Relaxed crystal structures

ZnSnSbAs (Cc), relaxed in r2SCAN+rVV10:
{"group": "Cc", "cell": {"a": 8.575, "b": 8.574, "c": 7.418, "beta": 125.18}, "sites": [["Zn", "4a", 0, 0.1393, 0], ["Sn", "4a", 0.025, 0.3851, 0.5], ["Sb", "4a", 0.1249, 0.1114, 0.7507], ["As", "4a", 0.1498, 0.3632, 0.2494]]}

Cu2ZnSiTe2S2 (P1), relaxed in r2SCAN+rVV10:
{"group": "P1", "cell": {"a": 5.604, "b": 5.579, "c": 6.853, "alpha": 64.7, "beta": 65.9, "gamma": 90.03}, "sites": [["Cu", "1a", 0.045, 0, 0], ["Cu", "1a", 0.7534, 0.1914, 0.5005], ["Zn", "1a", 0.2536, 0.7936, 0.4989], ["Si", "1a", 0.4661, 0.4994, -0.0003], ["Te", "1a", 0.6247, 0.6108, 0.2524], ["Te", "1a", 0.864, 0.3721, 0.7477], ["S", "1a", 0.1365, 0.1451, 0.2341], ["S", "1a", 0.3768, 0.8581, 0.7659]]}

ZnAlAsSe (Cc), relaxed in r2SCAN+rVV10:
{"group": "Cc", "cell": {"a": 8.005, "b": 8, "c": 6.917, "beta": 125.25}, "sites": [["Zn", "4a", 0, 0.1158, 0], ["Al", "4a", -0.0151, 0.3701, 0.4995], ["As", "4a", 0.1171, 0.1271, 0.7496], ["Se", "4a", 0.1122, 0.3783, 0.25]]}

Zn2BeO3 (Cmc21), relaxed in r2SCANh:
{"group": "Cmc2_1", "cell": {"a": 9.171, "b": 5.282, "c": 4.842}, "sites": [["Zn", "8b", 0.1598, 0.3238, 0], ["Be", "4a", 0, 0.1561, 0.5027], ["O", "8b", 0.1469, 0.314, 0.4085], ["O", "4a", 0, 0.1215, 0.8452]]}
